Relaxed structures: P42/mnm SnO2(100) on Immm CsS(011)

6 cells of SnO2(100) on 3 of CsS(011), with [001] along [11-1]; the film is strained by −1.3% and −1.7% in the plane and +1.8% along its normal. The learned potential PET-MAD placed the film on the substrate, for up to three pairs of terminations. DFT then relaxed up to 6 Å on each side of the interface, with the rest of the substrate held and the rest of the film rigid, and the same atoms of each slab alone.

The interface (24 Cs, 96 O, 24 S and 48 Sn atoms), relaxed in r2SCAN+rVV10:
192
Lattice="2.5659 5.7597 0 -12.8294 5.7597 0 0 0 56" pbc="T T F"
Cs -5.136 2.55 7.306
Cs -0.004 2.55 7.306
Cs -7.702 8.31 7.306
S -10.271 6.061 7.809
S -5.139 6.061 7.809
S -0.007 6.061 7.809
S -2.573 1.634 9.455
S -10.27 7.394 9.455
S -5.139 7.394 9.455
Cs -7.705 5.11 9.958
Cs -2.573 5.11 9.958
Cs -10.271 10.87 9.958
Cs -2.566 1.47 12.953
Cs -10.264 7.229 12.953
Cs -5.132 7.229 12.953
S -7.698 4.945 13.473
S -2.566 4.945 13.473
S -10.264 10.705 13.473
S 0 0.525 15.097
S -7.698 6.285 15.097
S -2.566 6.285 15.097
Cs -5.132 4.001 15.616
Cs 0 4.001 15.616
Cs -7.698 9.761 15.616
Cs 0 0.376 18.608
Cs -7.698 6.135 18.608
Cs -2.566 6.135 18.608
S -5.132 3.851 19.127
S 0 3.851 19.127
S -7.698 9.611 19.127
S -10.264 5.191 20.751
S -5.132 5.191 20.751
S 0 5.191 20.751
Cs -2.566 2.907 21.271
Cs -10.264 8.667 21.271
Cs -5.132 8.667 21.271
Cs -10.257 5.027 24.327
Cs -5.086 5.014 24.297
Cs -0.016 4.956 24.341
S -5.089 8.484 24.739
S -2.569 2.637 24.774
S -10.248 8.459 24.827
S -7.643 4.069 26.327
S -2.6 3.942 26.392
S -10.249 9.831 26.391
Cs -2.589 7.437 27.128
Cs -7.612 7.59 27.144
Cs 0.011 1.803 27.267
O -2.035 0.95 29.519
O -10.571 4.75 29.549
O -5.058 5.794 29.503
O -6.207 2.811 29.616
O -0.662 3.759 29.593
O -9.26 7.607 29.576
Sn -6.165 4.539 30.63
Sn -0.597 5.471 30.639
Sn -9.193 9.318 30.642
Sn -1.925 2.615 30.66
Sn -10.453 6.417 30.666
Sn -4.904 7.422 30.678
O -3.555 1.602 31.49
O -7.84 3.56 31.465
O -2.283 4.515 31.463
O -12.121 5.452 31.488
O -6.544 6.413 31.507
O -10.837 8.324 31.477
O -0.712 2.058 32.176
O -4.967 3.987 32.161
O 0.586 4.941 32.175
O -9.257 5.9 32.19
O -3.699 6.863 32.186
O -7.974 8.778 32.166
Sn -0.454 0.223 33.095
Sn -4.729 2.147 33.085
Sn 0.826 3.1 33.084
Sn -9.008 4.062 33.087
Sn -3.444 5.026 33.09
Sn -7.724 6.944 33.096
O -3.219 3.197 33.985
O -7.504 5.114 33.996
O -1.939 6.078 33.991
O -11.775 7.036 33.991
O -6.214 7.999 33.989
O -10.496 9.912 33.991
O -1.742 0.804 34.569
O -6.018 2.726 34.563
O -0.461 3.684 34.563
O -10.298 4.644 34.564
O -4.736 5.604 34.566
O -9.012 7.524 34.569
Sn -1.943 2.621 35.505
Sn -6.22 4.541 35.505
Sn -0.661 5.501 35.505
Sn -10.496 6.461 35.505
Sn -4.937 7.421 35.505
Sn -9.213 9.341 35.505
O -3.4 1.542 36.469
O -7.676 3.462 36.469
O -2.117 4.421 36.469
O -11.953 5.382 36.469
O -6.393 6.341 36.469
O -10.67 8.261 36.469
O -0.619 2.021 36.961
O -4.895 3.941 36.961
O 0.664 4.9 36.961
O -9.172 5.86 36.961
O -3.612 6.82 36.961
O -7.889 8.74 36.961
Sn -0.447 0.221 37.925
Sn -4.724 2.141 37.925
Sn 0.835 3.101 37.925
Sn -9 4.061 37.925
Sn -3.441 5.021 37.925
Sn -7.717 6.941 37.925
O -3.264 3.219 38.885
O -7.541 5.139 38.885
O -1.981 6.099 38.885
O -11.817 7.059 38.885
O -6.258 8.019 38.885
O -10.534 9.938 38.885
O -1.769 0.82 39.382
O -6.045 2.74 39.382
O -0.486 3.7 39.382
O -10.322 4.66 39.382
O -4.762 5.62 39.382
O -9.039 7.54 39.382
Sn -1.943 2.621 40.344
Sn -6.22 4.541 40.344
Sn -0.661 5.501 40.344
Sn -10.496 6.461 40.344
Sn -4.937 7.421 40.344
Sn -9.213 9.341 40.344
O -3.4 1.542 41.308
O -7.676 3.462 41.308
O -2.117 4.421 41.308
O -11.953 5.382 41.308
O -6.393 6.341 41.308
O -10.67 8.261 41.308
O -0.619 2.021 41.8
O -4.895 3.941 41.8
O 0.664 4.9 41.8
O -9.172 5.86 41.8
O -3.612 6.82 41.8
O -7.889 8.74 41.8
Sn -0.447 0.221 42.764
Sn -4.724 2.141 42.764
Sn 0.835 3.101 42.764
Sn -9 4.061 42.764
Sn -3.441 5.021 42.764
Sn -7.717 6.941 42.764
O -3.236 3.202 43.685
O -7.512 5.122 43.685
O -1.953 6.082 43.685
O -11.789 7.042 43.685
O -6.229 8.002 43.685
O -10.506 9.921 43.685
O -1.735 0.802 44.262
O -6.012 2.722 44.262
O -0.453 3.682 44.262
O -10.288 4.641 44.262
O -4.729 5.601 44.262
O -9.005 7.521 44.262
Sn -1.953 2.626 45.179
Sn -6.229 4.546 45.179
Sn -0.67 5.506 45.179
Sn -10.506 6.465 45.179
Sn -4.946 7.425 45.179
Sn -9.223 9.345 45.179
O -3.491 1.586 46.061
O -7.768 3.506 46.061
O -2.208 4.466 46.061
O -12.044 5.426 46.061
O -6.485 6.386 46.061
O -10.761 8.306 46.061
O -0.772 2.094 46.761
O -5.048 4.014 46.761
O 0.511 4.974 46.761
O -9.325 5.934 46.761
O -3.765 6.894 46.761
O -8.042 8.814 46.761
Sn -0.403 0.201 47.618
Sn -4.679 2.121 47.618
Sn 0.88 3.081 47.618
Sn -8.956 4.041 47.618
Sn -3.396 5.001 47.618
Sn -7.673 6.921 47.618
O -3.477 3.31 48.66
O -7.753 5.23 48.66
O -2.194 6.19 48.66
O -12.03 7.15 48.66
O -6.47 8.11 48.66
O -10.747 10.03 48.66

The strained slab of P42/mnm SnO2(100) alone (96 O and 48 Sn atoms), relaxed in r2SCAN+rVV10:
144
Lattice="2.5659 5.7597 0 -12.8294 5.7597 0 0 0 33.6" pbc="T T F"
O -1.956 0.899 7.283
O -6.233 2.819 7.283
O -0.673 3.779 7.284
O -10.509 4.739 7.284
O -4.95 5.699 7.283
O -9.226 7.619 7.284
Sn -1.884 2.593 8.322
Sn -6.16 4.513 8.322
Sn -0.601 5.473 8.322
Sn -10.437 6.433 8.322
Sn -4.878 7.393 8.322
Sn -9.154 9.313 8.322
O -3.544 1.609 9.176
O -7.821 3.529 9.176
O -2.261 4.489 9.176
O -12.097 5.449 9.176
O -6.538 6.409 9.176
O -10.814 8.329 9.176
O -0.701 2.06 9.877
O -4.977 3.98 9.877
O 0.582 4.94 9.877
O -9.253 5.9 9.877
O -3.695 6.86 9.877
O -7.97 8.78 9.877
Sn -0.442 0.218 10.758
Sn -4.719 2.138 10.758
Sn 0.841 3.098 10.758
Sn -8.995 4.058 10.758
Sn -3.436 5.018 10.758
Sn -7.712 6.938 10.758
O -3.219 3.194 11.677
O -7.495 5.114 11.677
O -1.936 6.074 11.677
O -11.772 7.034 11.677
O -6.212 7.994 11.677
O -10.489 9.914 11.677
O -1.726 0.796 12.249
O -6.003 2.716 12.249
O -0.443 3.676 12.249
O -10.279 4.636 12.249
O -4.72 5.596 12.249
O -8.996 7.516 12.249
Sn -1.931 2.615 13.173
Sn -6.208 4.535 13.173
Sn -0.648 5.495 13.173
Sn -10.484 6.455 13.173
Sn -4.925 7.415 13.173
Sn -9.201 9.335 13.173
O -3.388 1.535 14.136
O -7.664 3.455 14.136
O -2.105 4.415 14.136
O -11.941 5.375 14.136
O -6.381 6.335 14.136
O -10.658 8.255 14.136
O -0.607 2.014 14.628
O -4.883 3.934 14.628
O 0.676 4.894 14.628
O -9.16 5.854 14.628
O -3.6 6.814 14.628
O -7.877 8.734 14.628
Sn -0.435 0.215 15.592
Sn -4.712 2.135 15.592
Sn 0.848 3.095 15.592
Sn -8.988 4.055 15.592
Sn -3.429 5.015 15.592
Sn -7.705 6.935 15.592
O -3.252 3.212 16.553
O -7.528 5.132 16.553
O -1.969 6.092 16.553
O -11.805 7.052 16.553
O -6.245 8.012 16.553
O -10.522 9.932 16.553
O -1.757 0.814 17.05
O -6.033 2.734 17.05
O -0.474 3.694 17.05
O -10.31 4.654 17.05
O -4.75 5.614 17.05
O -9.027 7.534 17.05
Sn -1.931 2.615 18.012
Sn -6.208 4.535 18.012
Sn -0.648 5.495 18.012
Sn -10.484 6.455 18.012
Sn -4.925 7.415 18.012
Sn -9.201 9.335 18.012
O -3.388 1.535 18.975
O -7.664 3.455 18.975
O -2.105 4.415 18.975
O -11.941 5.375 18.975
O -6.381 6.335 18.975
O -10.658 8.255 18.975
O -0.607 2.014 19.467
O -4.883 3.934 19.467
O 0.676 4.894 19.467
O -9.16 5.854 19.467
O -3.6 6.814 19.467
O -7.877 8.734 19.467
Sn -0.435 0.215 20.431
Sn -4.712 2.135 20.431
Sn 0.848 3.095 20.431
Sn -8.988 4.055 20.431
Sn -3.429 5.015 20.431
Sn -7.705 6.935 20.431
O -3.224 3.195 21.353
O -7.5 5.115 21.353
O -1.941 6.075 21.353
O -11.777 7.035 21.353
O -6.217 7.995 21.353
O -10.494 9.915 21.353
O -1.723 0.795 21.929
O -6 2.715 21.929
O -0.44 3.675 21.929
O -10.276 4.635 21.929
O -4.717 5.595 21.929
O -8.993 7.515 21.929
Sn -1.941 2.619 22.847
Sn -6.217 4.539 22.847
Sn -0.658 5.499 22.847
Sn -10.493 6.459 22.847
Sn -4.934 7.419 22.847
Sn -9.211 9.339 22.847
O -3.479 1.579 23.728
O -7.755 3.499 23.728
O -2.196 4.459 23.728
O -12.032 5.419 23.728
O -6.472 6.379 23.728
O -10.749 8.299 23.728
O -0.759 2.087 24.428
O -5.036 4.007 24.428
O 0.523 4.967 24.428
O -9.312 5.927 24.428
O -3.753 6.887 24.428
O -8.029 8.807 24.428
Sn -0.391 0.195 25.285
Sn -4.667 2.115 25.285
Sn 0.892 3.074 25.285
Sn -8.943 4.035 25.285
Sn -3.384 4.994 25.285
Sn -7.661 6.914 25.285
O -3.464 3.304 26.328
O -7.741 5.224 26.328
O -2.182 6.183 26.328
O -12.017 7.144 26.328
O -6.458 8.104 26.328
O -10.735 10.023 26.328
